Relaxed point defects in Ga2Al7As9 (P63cm)

Each is one defect in a periodic cell, named by the atoms that it adds and removes. Nearby atoms may have rearranged, and its site needn't be the most stable one. Unless it was free, the lattice is the bulk crystal's, which may come from another functional.

S in place of one As atom (Al42As53Ga12S, charge -1), relaxed in r2SCAN:
108
Lattice="10.4176 6.0146 0 0 12.0293 0 0 0 19.6948" pbc="T T T"
Al 3.473 6.009 0.004
As 0 0.001 2.472
As 3.449 1.99 2.47
As 3.44 5.989 2.477
As 0.006 7.98 2.477
As 6.955 8.018 2.476
As 3.466 10.006 2.466
As 6.955 11.99 2.467
As 6.937 16.018 2.464
S 10.41 10.004 2.622
Al 2.252 3.99 3.284
Al 5.782 5.999 3.281
Al 2.315 8.009 3.294
Al 9.285 8.051 3.286
Al 5.776 10.008 3.29
Al 2.314 12.01 3.288
Al 9.285 11.964 3.281
Al 5.785 14.015 3.281
Al 9.253 16.022 3.282
As 2.304 4.004 5.739
As 5.786 6.013 5.743
As 9.265 8.024 5.742
As 9.268 12.015 5.737
As 5.787 14.026 5.742
As 9.264 16.037 5.743
As 2.317 8.018 5.757
As 5.788 10.021 5.754
As 2.316 12.024 5.753
Al 4.628 4.005 6.55
Al 8.108 14.031 6.548
Al 1.159 2.003 6.575
Al 1.159 6.013 6.572
Al 8.103 6.015 6.552
Al 4.633 8.021 6.572
Al 1.16 10.023 6.575
Al 8.105 10.022 6.575
Al 4.629 12.025 6.572
As 1.162 2.013 9.028
As 4.624 4.018 9.004
As 1.166 6.014 9.024
As 8.111 6.018 9.006
As 4.636 8.027 9.025
As 1.155 10.035 9.026
As 8.103 10.032 9.027
As 4.64 12.032 9.023
As 8.111 14.037 9.003
Ga 6.947 4.013 9.838
Al 0.001 0.011 9.86
Ga 3.48 2.011 9.858
Ga 0.004 4.016 9.874
Al 3.48 6.024 9.858
Ga 0.004 8.025 9.855
Ga 6.95 8.021 9.857
Ga 3.476 10.032 9.862
Al 6.953 12.042 9.859
As 0 0.018 12.314
As 3.484 2.026 12.318
As 0.007 4.028 12.337
As 6.951 4.026 12.297
As 3.483 6.032 12.311
As 0.005 8.038 12.316
As 6.954 8.031 12.318
As 3.478 10.043 12.327
As 6.955 12.055 12.312
Al 1.17 2.01 13.142
Al 4.645 4.028 13.141
Al 1.171 6.039 13.147
Al 8.102 6.019 13.144
Al 4.638 8.031 13.141
Al 1.157 10.041 13.14
Al 8.095 10.041 13.141
Al 4.641 12.047 13.14
Al 8.107 14.058 13.142
As 1.171 1.985 15.581
As 4.614 4.015 15.586
As 1.17 6.036 15.591
As 8.108 6.034 15.59
As 4.631 8.017 15.596
As 1.152 10.028 15.597
As 8.077 10.025 15.581
As 4.636 12.038 15.597
As 8.12 14.02 15.587
Al 5.795 6 16.402
Al 2.315 8.026 16.403
Al 5.784 10.021 16.4
Al 2.319 12.029 16.399
Al 5.8 14.05 16.397
Al 9.24 16.042 16.399
Al 2.277 4.005 16.457
Al 9.283 8.061 16.457
Al 9.279 11.991 16.462
Ga 0.002 4.01 18.226
As 2.384 4.015 18.911
As 5.769 6.014 18.874
As 2.321 8.019 18.868
As 9.222 7.958 18.903
As 5.793 10.012 18.866
As 2.305 12.033 18.863
As 9.242 12.096 18.919
As 5.793 14.011 18.859
As 9.26 16.046 18.87
Al 10.405 6.01 19.692
Ga 6.941 7.994 19.69
Ga 3.475 10.027 19.677
Al 6.958 12.018 19.684
Ga 3.479 14.036 19.679
Ga 10.413 14.054 19.69
Ga 6.938 16.031 19.678

S in place of one As atom (Al42As53Ga12S, atomic moments summing to 0.4 μB), relaxed in r2SCAN:
108
Lattice="10.4176 6.0146 0 0 12.0293 0 0 0 19.6948" pbc="T T T"
Al 3.475 6.019 0.014
Ga 0.009 8.042 0.007
Ga 6.926 8.009 0.007
Al 0.004 12.014 0.008
Al 6.931 12.012 0.004
Ga 3.484 14.007 0
As 0.002 0.006 2.471
As 3.445 1.99 2.471
As 3.44 5.987 2.476
As 0.003 7.977 2.477
As 6.958 8.019 2.476
As 3.467 10.004 2.466
As 6.957 11.991 2.469
As 6.938 16.018 2.466
S 10.412 10.004 2.59
Al 2.254 3.991 3.292
Al 5.784 5.997 3.284
Al 2.315 8.008 3.297
Al 9.285 8.051 3.294
Al 5.777 10.008 3.296
Al 2.314 12.007 3.294
Al 9.284 11.964 3.289
Al 5.785 14.017 3.285
Al 9.253 16.024 3.284
As 2.303 4.004 5.74
As 5.786 6.013 5.741
As 9.266 8.026 5.744
As 9.269 12.015 5.739
As 5.787 14.027 5.741
As 9.264 16.035 5.74
As 2.316 8.017 5.755
As 5.787 10.021 5.754
As 2.316 12.024 5.754
Al 4.629 4.006 6.55
Al 8.104 6.014 6.549
Al 8.107 14.031 6.549
Al 1.16 2.001 6.575
Al 1.16 6.013 6.574
Al 4.633 8.02 6.571
Al 1.159 10.021 6.573
Al 8.103 10.022 6.575
Al 4.63 12.026 6.571
As 1.161 2.013 9.026
As 4.623 4.018 9.004
As 1.166 6.015 9.024
As 8.113 6.021 9.003
As 4.635 8.027 9.024
As 1.156 10.034 9.024
As 8.103 10.032 9.025
As 4.639 12.032 9.022
As 8.11 14.036 9.005
Ga 6.949 4.016 9.824
Ga 0.004 8.024 9.849
Al 0.004 0.01 9.856
Ga 3.478 2.01 9.851
Ga 0.003 4.016 9.863
Al 3.48 6.024 9.854
Ga 6.95 8.022 9.852
Ga 3.476 10.031 9.855
Al 6.952 12.04 9.854
As 0.006 0.021 12.314
As 3.48 2.025 12.316
As 0.007 4.029 12.328
As 6.952 4.029 12.287
As 3.48 6.033 12.311
As 0.006 8.037 12.314
As 6.953 8.037 12.317
As 3.479 10.044 12.322
As 6.955 12.051 12.312
Al 1.166 2.018 13.136
Al 4.645 4.028 13.118
Al 1.167 6.033 13.136
Al 8.104 6.023 13.122
Al 4.637 8.033 13.13
Al 1.159 10.041 13.128
Al 8.104 10.042 13.134
Al 4.639 12.047 13.128
Al 8.105 14.059 13.119
As 1.163 2.001 15.591
As 4.637 4.014 15.571
As 1.163 6.023 15.593
As 8.099 6.016 15.575
As 4.631 8.02 15.589
As 1.156 10.027 15.59
As 8.096 10.029 15.591
As 4.633 12.033 15.589
As 8.104 14.044 15.571
Al 2.317 4.007 16.405
Al 5.792 6.011 16.403
Al 2.316 8.024 16.401
Al 9.261 8.025 16.406
Al 5.785 10.022 16.399
Al 2.318 12.029 16.398
Al 9.26 12.033 16.404
Al 5.791 14.041 16.396
Al 9.253 16.042 16.4
Ga 0.002 4.014 18.723
As 2.409 4.003 18.859
As 5.775 6.015 18.871
As 9.217 7.944 18.857
As 2.32 8.013 18.864
As 5.784 10.013 18.862
As 2.309 12.024 18.86
As 9.216 12.115 18.859
As 5.795 14.019 18.859
As 9.259 16.043 18.869
Ga 3.471 10.019 19.687
Ga 6.941 16.035 19.69

S in place of one As atom (Al98As125Ga28S, charge +1), relaxed in r2SCAN:
252
Lattice="3.4725 18.0439 0 -13.8902 12.0293 0 -3.4725 6.0146 19.6948" pbc="T T T"
Al -3.474 6.009 0.008
Ga -6.944 8.01 0.001
Ga 0 8.019 0.001
Ga -3.473 10.02 0.001
Al -6.947 12.024 0.009
Al 0 12.022 0.009
Ga -3.476 14.029 0
Ga -6.948 16.037 0.003
Al -10.415 18.046 0.008
Al -3.484 18.037 0.008
Al 3.469 18.037 0.002
Ga -6.946 20.043 0.003
Ga -10.412 22.046 0.001
Ga -3.478 22.047 0
Al -6.94 24.043 0.009
As 0.012 3.981 2.46
As -3.475 6.01 2.47
As -6.957 8.018 2.468
As 0.001 8.003 2.468
As -10.444 10.021 2.462
As -3.472 10.02 2.468
As -6.945 12.028 2.47
As 0.003 12.024 2.47
As -10.451 14.033 2.461
As -3.464 14.038 2.468
As -6.96 16.028 2.47
As 0.016 16.056 2.462
As -3.48 18.036 2.47
As -10.417 18.05 2.47
As -6.945 20.044 2.47
As 0.01 20.015 2.46
As -3.459 22.04 2.468
As -10.414 22.066 2.469
As -6.937 24.05 2.471
As -10.4 26.085 2.461
S -10.417 30.069 2.472
Al -1.168 2.012 3.284
Al -1.164 6.001 3.289
Al -4.637 8.02 3.287
Al -8.107 10.03 3.289
Al -1.158 10.013 3.287
Al -11.564 12.024 3.284
Al -4.623 12.028 3.286
Al -8.115 14.02 3.289
Al -1.148 14.029 3.289
Al -4.64 16.029 3.289
Al 2.312 16.028 3.282
Al -11.57 16.054 3.299
Al -8.102 18.041 3.291
Al -1.176 18.034 3.299
Al -4.632 20.045 3.29
Al -11.576 20.057 3.289
Al -8.101 22.048 3.291
Al -1.145 22.046 3.29
Al -4.621 24.047 3.29
Al -11.578 24.068 3.289
Al -8.092 26.046 3.3
As -1.144 1.978 5.728
As -1.156 6.009 5.744
As -4.63 8.015 5.744
As -8.105 10.022 5.743
As -1.155 10.024 5.744
As -11.603 12.026 5.728
As -4.632 12.028 5.743
As -8.109 14.031 5.744
As -1.156 14.035 5.744
As -4.635 16.036 5.746
As -8.103 18.043 5.748
As -4.631 20.044 5.748
As -11.573 20.05 5.746
As -1.154 22.047 5.745
As -8.1 22.051 5.749
As -11.573 24.061 5.744
As -4.628 24.051 5.747
As -11.561 28.091 5.726
As -11.573 16.044 5.752
As -1.165 18.04 5.752
As -8.098 26.055 5.752
Al 1.16 14.039 6.549
Al -2.312 4.004 6.552
Al -5.787 6.013 6.567
Al -2.314 8.022 6.563
Al -5.784 10.021 6.563
Al -9.265 12.027 6.551
Al -2.318 12.027 6.563
Al -12.725 14.047 6.572
Al -5.788 14.033 6.565
Al -9.255 16.04 6.573
Al -2.322 16.032 6.571
Al -5.791 18.042 6.571
Al 1.142 18.042 6.574
Al -12.735 18.052 6.57
Al -9.258 20.051 6.57
Al -2.319 20.052 6.572
Al -5.785 22.049 6.571
Al -12.731 22.053 6.566
Al -9.262 24.052 6.571
Al -5.778 26.06 6.57
Al -9.252 28.054 6.573
As -2.312 4.012 9.01
As -2.315 8.02 9.018
As -5.788 10.032 9.018
As -9.261 12.032 9.009
As -2.309 12.032 9.017
As -12.733 14.037 9.022
As -5.791 14.034 9.019
As -9.261 16.049 9.026
As -2.319 16.047 9.024
As -5.782 18.047 9.025
As 1.161 18.049 9.024
As -12.727 18.05 9.024
As -9.26 20.05 9.024
As -2.315 20.05 9.025
As -12.733 22.062 9.021
As -5.788 22.059 9.025
As -9.253 24.061 9.024
As -2.308 24.06 9.022
As -12.727 26.073 9.006
As -5.784 26.063 9.023
As -9.259 28.074 9.022
Ga -3.471 10.03 9.849
Ga -10.413 14.04 9.847
Ga -3.473 14.036 9.847
Ga -0.001 16.044 9.848
Al -13.886 24.071 9.849
Ga -10.415 26.066 9.848
Ga -6.939 28.073 9.848
Al -3.469 6.019 9.854
Ga -6.938 8.026 9.851
Al -6.945 12.034 9.855
Ga -13.89 16.05 9.85
Ga -6.942 16.045 9.852
Al -10.417 18.053 9.865
Al -3.472 18.053 9.865
Ga -13.891 20.057 9.85
Ga -6.944 20.054 9.852
Ga 0 20.058 9.852
Ga -10.417 22.058 9.851
Ga -3.472 22.06 9.852
Al -6.942 24.064 9.861
Al -10.416 30.079 9.858
As -3.468 6.017 12.318
As -6.942 8.024 12.319
As -3.469 10.031 12.318
As -6.945 12.031 12.318
As -10.415 14.039 12.314
As -3.472 14.042 12.314
As -13.887 16.045 12.318
As -6.942 16.046 12.318
As 0.003 16.046 12.314
As -10.42 18.05 12.326
As -3.469 18.054 12.326
As -13.888 20.057 12.319
As -6.945 20.055 12.318
As 0.003 20.055 12.319
As -10.415 22.06 12.316
As -3.471 22.059 12.32
As -13.886 24.069 12.311
As -6.944 24.064 12.319
As -10.416 26.07 12.314
As -6.943 28.073 12.314
As -10.415 30.078 12.316
Al -2.313 8.025 13.128
Al -5.783 10.027 13.134
Al -9.258 12.034 13.129
Al -2.31 12.038 13.124
Al -12.729 14.039 13.128
Al -5.786 14.038 13.127
Al -16.201 16.044 13.132
Al -9.258 16.045 13.13
Al -2.312 16.045 13.129
Al -12.735 18.052 13.137
Al -5.785 18.051 13.131
Al -9.259 20.055 13.132
Al -2.31 20.059 13.139
Al -12.729 22.063 13.126
Al -5.787 22.059 13.13
Al -9.259 24.065 13.129
Al -2.311 24.063 13.129
Al -12.73 26.071 13.128
Al -5.786 26.068 13.128
Al -9.257 28.073 13.128
Al -12.73 30.078 13.129
As -2.315 8.021 15.593
As -5.781 10.023 15.601
As -9.256 12.031 15.589
As -2.311 12.036 15.585
As -12.729 14.035 15.589
As -5.786 14.035 15.589
As -9.259 16.043 15.591
As -2.312 16.045 15.59
As -12.739 18.048 15.604
As -5.785 18.049 15.592
As -9.262 20.051 15.592
As -2.309 20.06 15.605
As -12.731 22.061 15.587
As -5.789 22.057 15.59
As -9.259 24.063 15.589
As -2.311 24.062 15.594
As -12.731 26.067 15.587
As -5.787 26.067 15.589
As -9.258 28.071 15.587
As -12.73 30.075 15.589
As -12.731 34.087 15.596
Al -4.624 8.015 16.416
Al -8.102 10.023 16.405
Al -4.623 12.032 16.405
Al -8.102 14.037 16.407
Al -1.155 14.041 16.406
Al -11.575 16.038 16.407
Al -4.629 16.039 16.405
Al -15.055 18.046 16.417
Al -8.099 18.047 16.407
Al -1.152 18.047 16.407
Al -11.577 20.056 16.406
Al -4.63 20.055 16.407
Al -15.046 22.058 16.397
Al -8.106 22.054 16.406
Al -1.151 22.064 16.418
Al -11.571 24.063 16.406
Al -4.63 24.06 16.399
Al -8.103 26.066 16.406
Al -11.573 28.066 16.405
Al -8.097 30.072 16.405
Al -11.572 32.078 16.401
As -4.628 8.011 18.897
As -8.104 10.025 18.865
As -4.634 12.03 18.865
As -8.101 14.028 18.866
As -11.574 16.037 18.866
As -4.63 16.04 18.863
As -15.057 18.04 18.898
As -8.108 18.041 18.866
As -1.16 18.038 18.866
As -11.575 20.044 18.866
As -4.63 20.041 18.867
As -15.044 22.061 18.858
As -8.106 22.051 18.864
As -1.157 22.053 18.898
As -11.578 24.057 18.864
As -4.644 24.055 18.859
As -15.047 26.061 18.865
As -8.103 26.058 18.864
As -11.572 28.066 18.862
As -8.105 30.07 18.864
As -11.569 32.063 18.86
Ga -3.465 10.031 19.684
Ga -13.887 16.018 19.686
Ga -13.889 20.058 19.686
Ga -3.491 22.05 19.687
Ga -3.49 26.055 19.683
Ga -13.879 32.059 19.686

S in place of one As atom (Al42As53Ga12S, charge +1), relaxed in HSE06:
108
Lattice="10.4176 6.0146 0 0 12.0293 0 0 0 19.6948" pbc="T T T"
Al 6.944 12.02 -0.001
As 0.007 3.979 2.46
As 6.942 4.009 2.461
As 3.466 5.989 2.461
As 0.011 8.012 2.461
As 6.942 7.984 2.46
As 3.452 9.997 2.459
As 6.939 12.008 2.46
As 3.451 14.019 2.46
S 10.413 18.021 2.468
Al 2.314 3.997 3.301
Al 5.771 5.999 3.3
Al 2.319 7.99 3.3
Al 9.245 8.02 3.282
Al 5.786 10.014 3.291
Al 2.33 12.011 3.282
Al 9.249 12.015 3.288
Al 5.788 14.012 3.288
Al 9.248 16.008 3.283
As 2.315 4.009 5.75
As 5.786 6.012 5.749
As 2.317 8.015 5.749
As 9.27 8 5.725
As 5.784 10.016 5.738
As 2.295 12.026 5.725
As 9.268 12.027 5.737
As 5.784 14.039 5.738
As 9.269 16.053 5.725
Al 8.103 10.025 6.548
Al 4.631 12.029 6.547
Al 8.104 14.034 6.547
Al 1.162 2.012 6.568
Al 4.63 4.011 6.574
Al 1.16 6.014 6.574
Al 8.095 6.014 6.57
Al 4.631 8.019 6.574
Al 1.162 10.017 6.571
As 1.16 2.01 9.017
As 4.628 4.021 9.023
As 1.165 6.019 9.023
As 8.112 6.018 9.018
As 4.634 8.027 9.024
As 1.154 10.037 9.019
As 8.103 10.031 9.004
As 4.631 12.034 9.004
As 8.108 14.046 9.004
Ga 3.476 2.011 9.848
Ga 0.001 4.017 9.848
Ga 6.948 4.016 9.848
Ga 0.002 8.027 9.848
Ga 6.95 8.028 9.848
Ga 3.475 10.034 9.848
Al 6.949 12.041 9.837
Al 0.004 0.012 9.853
Al 3.477 6.026 9.855
As 0.007 0.023 12.314
As 3.479 2.023 12.317
As 0.005 4.027 12.317
As 6.953 4.029 12.318
As 3.48 6.037 12.314
As 0.006 8.042 12.317
As 6.956 8.04 12.318
As 3.477 10.047 12.317
As 6.952 12.051 12.31
Al 1.163 2.021 13.13
Al 4.635 4.027 13.121
Al 1.163 6.031 13.121
Al 8.111 6.031 13.128
Al 4.637 8.039 13.122
Al 1.161 10.045 13.128
Al 8.108 10.042 13.131
Al 4.635 12.046 13.131
Al 8.11 14.053 13.132
As 1.159 2.008 15.596
As 4.633 4.01 15.584
As 1.157 6.018 15.583
As 8.104 6.017 15.595
As 4.633 8.025 15.583
As 1.16 10.026 15.595
As 8.107 10.022 15.601
As 4.626 12.032 15.601
As 8.107 14.041 15.601
Al 2.317 4.013 16.392
Al 5.785 6.016 16.392
Al 2.319 8.017 16.393
Al 9.265 8.012 16.414
Al 5.788 10.023 16.4
Al 2.307 12.029 16.413
Al 9.264 12.03 16.402
Al 5.788 14.037 16.403
Al 9.266 16.046 16.411
As 2.316 4.007 18.853
As 5.777 6.011 18.853
As 2.323 8.003 18.854
As 9.264 8.007 18.896
As 5.788 10.021 18.863
As 2.309 12.024 18.896
As 9.255 12.027 18.864
As 5.793 14.025 18.865
As 9.26 16.034 18.894
Ga 3.474 2.011 19.683
Ga 0.009 4.012 19.683
Ga 6.931 4.01 19.684
Al 3.47 6.001 19.691
Ga 0.013 8.004 19.684
Ga 6.93 8.009 19.683
Ga 3.475 10.002 19.683
Al 10.416 18.032 19.69

S in place of one As atom (Al42As53Ga12S, atomic moments summing to 0.2 μB), relaxed in HSE06:
108
Lattice="10.4176 6.0146 0 0 12.0293 0 0 0 19.6948" pbc="T T T"
Al 3.47 5.994 0.003
Ga 0.008 8.002 0.002
Ga 6.932 8.006 -0.001
Ga 3.47 10.001 0.002
Al 6.94 12.013 0.008
Ga 3.475 14.028 -0.001
Ga 6.935 16.031 0.001
Al 10.415 18.035 0.008
As 0.002 3.983 2.464
As 6.933 4.004 2.465
As 3.465 5.995 2.466
As 0.003 8.018 2.47
As 6.947 7.99 2.469
As 3.441 10.011 2.472
As 6.935 12.01 2.466
As 3.461 14.025 2.463
S 10.412 18.028 2.468
Al 2.313 3.997 3.293
Al 5.773 5.997 3.292
Al 2.311 7.996 3.295
Al 9.262 8.017 3.276
Al 5.778 10.019 3.286
Al 2.317 12.048 3.272
Al 9.249 12.021 3.283
Al 5.783 14.021 3.281
Al 9.226 16.017 3.266
As 2.319 3.993 5.747
As 5.791 5.999 5.748
As 9.272 7.987 5.72
As 5.789 10.004 5.736
As 2.306 12.008 5.721
As 9.269 12.013 5.736
As 5.79 14.022 5.736
As 9.273 16.03 5.72
As 2.32 8.001 5.751
Al 8.107 10.007 6.537
Al 4.631 12.014 6.537
Al 8.108 14.022 6.536
Al 1.164 1.989 6.553
Al 4.634 3.995 6.562
Al 1.161 5.999 6.565
Al 8.107 5.997 6.56
Al 4.636 8.008 6.567
Al 1.163 10.009 6.562
As 1.158 2.011 9.01
As 4.625 4.022 9.018
As 1.162 6.019 9.02
As 8.111 6.019 9.014
As 4.632 8.028 9.022
As 1.152 10.037 9.016
As 8.1 10.034 9.001
As 4.632 12.037 9.001
As 8.104 14.046 9.002
Al 0.003 0.014 9.847
Ga 3.474 2.013 9.844
Ga 6.946 4.019 9.844
Ga 6.95 8.029 9.842
Ga 3.472 10.038 9.842
Ga 10.415 10.032 9.843
Al 6.946 12.045 9.836
Ga 10.415 14.045 9.844
Al 3.474 6.028 9.851
As 0.007 0.025 12.312
As 3.478 2.027 12.315
As 0.004 4.029 12.314
As 6.95 4.031 12.315
As 3.478 6.04 12.311
As 0.005 8.042 12.315
As 6.955 8.04 12.315
As 3.475 10.049 12.315
As 6.952 12.052 12.307
Al 1.163 2.024 13.133
Al 4.633 4.03 13.124
Al 1.161 6.033 13.123
Al 8.11 6.03 13.131
Al 4.636 8.042 13.123
Al 1.159 10.045 13.129
Al 8.107 10.044 13.131
Al 4.635 12.05 13.131
Al 8.107 14.054 13.133
As 1.16 2.001 15.597
As 4.633 4.007 15.585
As 1.158 6.013 15.585
As 8.107 6.011 15.595
As 4.635 8.021 15.583
As 1.161 10.022 15.594
As 8.108 10.018 15.598
As 4.627 12.03 15.598
As 8.107 14.038 15.599
Al 2.317 4.006 16.401
Al 5.788 6.012 16.401
Al 2.32 8.013 16.401
Al 9.265 8.005 16.421
Al 5.788 10.02 16.406
Al 2.308 12.021 16.424
Al 9.263 12.025 16.408
Al 5.789 14.032 16.41
Al 9.269 16.041 16.424
As 2.313 3.997 18.858
As 5.779 6.006 18.858
As 2.322 7.997 18.858
As 9.262 8.003 18.892
As 5.783 10.014 18.864
As 2.303 12.019 18.894
As 9.252 12.023 18.866
As 5.792 14.02 18.868
As 9.263 16.034 18.897
Ga 0.003 4.004 19.692

S in place of one As atom (Al42As53Ga12S, charge -1), relaxed in HSE06:
108
Lattice="10.4176 6.0146 0 0 12.0293 0 0 0 19.6948" pbc="T T T"
Al 3.465 5.988 0.011
Ga 0.002 7.997 0.008
Ga 6.926 8.003 0.007
Ga 3.464 9.995 0.011
Ga 10.411 10.01 0.004
Al 6.933 12.006 0.013
Ga 3.467 14.018 0.005
Ga 6.932 16.025 0.006
Al 10.408 18.033 0.009
As 3.461 2.001 2.467
As 6.933 4.009 2.469
As 3.463 6.002 2.473
As 0.001 8.03 2.477
As 6.946 7.998 2.477
As 3.436 10.015 2.482
As 10.415 10.005 2.469
As 6.933 12.017 2.471
S 10.406 18.035 2.475
Al 2.31 4.002 3.295
Al 5.773 6.002 3.294
Al 2.305 8.003 3.302
Al 9.264 8.026 3.285
Al 5.776 10.028 3.289
Al 9.246 12.03 3.285
Al 2.312 12.061 3.279
Al 5.779 14.03 3.284
Al 9.223 16.031 3.271
As 2.325 3.974 5.748
As 9.282 7.975 5.721
As 5.798 9.989 5.734
As 2.319 11.989 5.723
As 9.277 11.997 5.737
As 5.8 14.005 5.737
As 9.284 16.013 5.726
As 5.802 5.981 5.751
As 2.331 7.982 5.756
Al 8.113 9.99 6.531
Al 4.638 11.997 6.534
Al 8.118 14.007 6.535
Al 1.17 1.966 6.551
Al 4.641 3.978 6.556
Al 1.167 5.981 6.563
Al 8.121 5.987 6.56
Al 4.648 7.995 6.568
Al 1.175 9.994 6.564
As 1.155 2.013 9.01
As 4.622 4.026 9.015
As 1.158 6.021 9.02
As 8.108 6.022 9.014
As 4.628 8.029 9.023
As 1.15 10.04 9.017
As 8.097 10.039 8.999
As 4.629 12.043 9.001
As 8.099 14.05 9.004
Ga 3.47 2.021 9.844
Ga 6.94 4.024 9.846
Al 10.415 6.031 9.843
Ga 6.945 8.033 9.839
Ga 3.469 10.043 9.838
Ga 10.411 10.037 9.844
Al 6.943 12.053 9.835
Ga 10.409 14.049 9.843
Al 3.469 6.031 9.851
As -0.001 0.031 12.31
As 3.47 2.033 12.313
As 6.942 4.035 12.316
As 3.469 6.045 12.312
As 6.949 8.047 12.314
As 10.414 10.049 12.313
As 3.47 10.056 12.314
As 6.945 12.057 12.3
As 10.413 14.061 12.314
Al 1.156 2.03 13.137
Al 4.625 4.035 13.129
Al 1.153 6.037 13.127
Al 8.102 6.035 13.132
Al 4.629 8.046 13.125
Al 1.152 10.048 13.13
Al 8.1 10.053 13.134
Al 4.631 12.058 13.133
Al 8.098 14.056 13.137
As 1.156 1.989 15.603
As 4.627 4 15.592
As 1.152 6.002 15.59
As 8.103 6 15.597
As 4.632 8.014 15.586
As 1.157 10.011 15.595
As 8.105 10.005 15.602
As 4.621 12.023 15.601
As 8.101 14.029 15.604
Al 2.312 3.993 16.408
Al 5.786 6.004 16.405
Al 2.318 8.002 16.404
Al 9.261 7.989 16.43
Al 5.784 10.01 16.412
Al 2.302 12.004 16.432
Al 9.257 12.014 16.412
Al 5.785 14.021 16.414
Al 9.269 16.031 16.429
As 2.307 3.99 18.864
As 5.773 5.999 18.861
As 2.316 7.989 18.86
As 9.252 7.997 18.893
As 5.776 10.007 18.864
As 2.296 12.007 18.895
As 9.245 12.015 18.869
As 5.785 14.014 18.872
As 9.261 16.028 18.897
